Relaxed point defects in Pr4Sc3Ni3 (P63mc)

Each is one defect in a periodic cell, named by the atoms that it adds and removes. Nearby atoms may have rearranged, and its site needn't be the most stable one. Unless it was free, the lattice is the bulk crystal's, which may come from another functional.

One interstitial N atom (NNi6Pr8Sc6), relaxed in r2SCAN with the lattice free:
21
Lattice="0 0 -6.0097 -4.7794 -8.2782 0 -4.7794 8.2782 0" pbc="T T T"
Pr -4.778 -2.757 -5.562
Pr -4.778 0.554 -5.635
Pr -6.69 3.865 -5.635
Pr -2.866 3.865 -5.635
Sc -4.778 -6.456 -4.431
Sc -7.982 -0.908 -4.431
Sc -1.575 -0.908 -4.431
Ni -6.87 1.554 -3.988
Ni -2.687 1.554 -3.988
Ni -4.778 5.177 -3.988
N -4.778 -8.276 -3.055
Pr -6.63 -3.827 -2.613
Pr -2.926 -3.827 -2.613
Pr -4.778 -0.619 -2.613
Pr -4.778 2.761 -2.596
Sc -7.994 0.905 -1.714
Sc -1.563 0.905 -1.714
Sc -4.778 6.474 -1.714
Ni -4.778 -5.283 -0.932
Ni -6.965 -1.495 -0.932
Ni -2.592 -1.495 -0.932
